Relaxed point defects in Ti3GeO8 (C222)

Each is one defect in a periodic cell, named by the atoms that it adds and removes. Nearby atoms may have rearranged, and its site needn't be the most stable one. Unless it was free, the lattice is the bulk crystal's, which may come from another functional.

Cr in place of one Ge atom (CrGe5O48Ti18, charge +1, atomic moments summing to 0.9 μB), loosely relaxed in r2SCAN:
72
Lattice="0 -9.5649 0 0 0 -10.5933 7.9446 -4.7824 -5.2967" pbc="T T T"
Ti 6.619 -11.971 -14.581
O 6.631 -9.944 -14.54
O 6.637 -4.4 -14.534
O 5.294 -12.449 -13.262
O 5.298 -6.693 -13.24
Ge 5.303 -4.79 -13.243
O 3.971 -9.954 -11.955
O 6.646 -9.18 -11.948
Ti 6.639 -7.174 -11.937
O 6.622 -5.172 -11.946
O 3.992 -4.398 -11.944
Ti 3.976 -2.398 -11.93
O 7.929 -12.387 -10.588
O 5.302 -11.527 -10.606
Ti 5.312 -9.575 -10.623
O 5.31 -7.601 -10.608
O 2.644 -6.757 -10.581
O 7.94 -6.747 -10.585
Ti 2.653 -4.79 -10.602
Ti 7.918 -4.796 -10.561
O 2.657 -2.828 -10.594
O 0.019 -1.932 -10.577
Ti 6.604 -11.947 -9.26
O 3.966 -9.161 -9.262
Ti 4.009 -7.182 -9.311
O 3.988 -5.182 -9.256
O 6.623 -9.956 -9.245
O 1.423 -9.923 -9.173
O 1.314 -4.395 -9.25
O 6.6 -4.403 -9.238
Ti 1.365 -2.414 -9.247
O 5.286 -12.447 -7.952
O 0.016 -6.692 -7.973
Ge 5.279 -4.791 -7.951
O 7.943 -11.476 -7.948
Ge 7.941 -9.572 -7.944
Cr 2.645 -9.473 -7.931
O 2.644 -7.668 -7.946
O 5.287 -6.695 -7.926
Ge 0.019 -4.786 -7.942
O 0.007 -2.879 -7.949
O 2.64 -1.977 -7.933
O 3.88 -9.915 -6.728
O 6.606 -9.185 -6.655
O 1.337 -9.168 -6.636
Ti 1.29 -7.169 -6.585
Ti 6.625 -7.185 -6.612
O 1.307 -5.179 -6.634
O 6.606 -5.164 -6.642
O 3.983 -4.394 -6.643
Ti 3.937 -2.421 -6.649
O 7.927 -12.388 -5.318
O 5.283 -11.496 -5.323
O 5.316 -7.607 -5.279
O 2.655 -6.756 -5.312
Ti 2.645 -4.788 -5.282
Ti 7.918 -4.789 -5.342
O 2.649 -2.829 -5.289
Ti 5.336 -9.571 -5.248
O 3.939 -9.191 -3.984
Ti 3.975 -7.178 -3.973
O 3.993 -5.181 -3.956
Ti 1.321 -2.397 -3.968
O 1.33 -9.956 -3.942
O 1.309 -4.399 -3.946
Ge 2.649 -9.571 -2.65
O 2.65 -7.67 -2.649
O 0.004 -2.884 -2.629
O 2.645 -1.91 -2.645
O 1.358 -9.189 -1.32
Ti 1.324 -7.176 -1.328
O 1.305 -5.182 -1.342
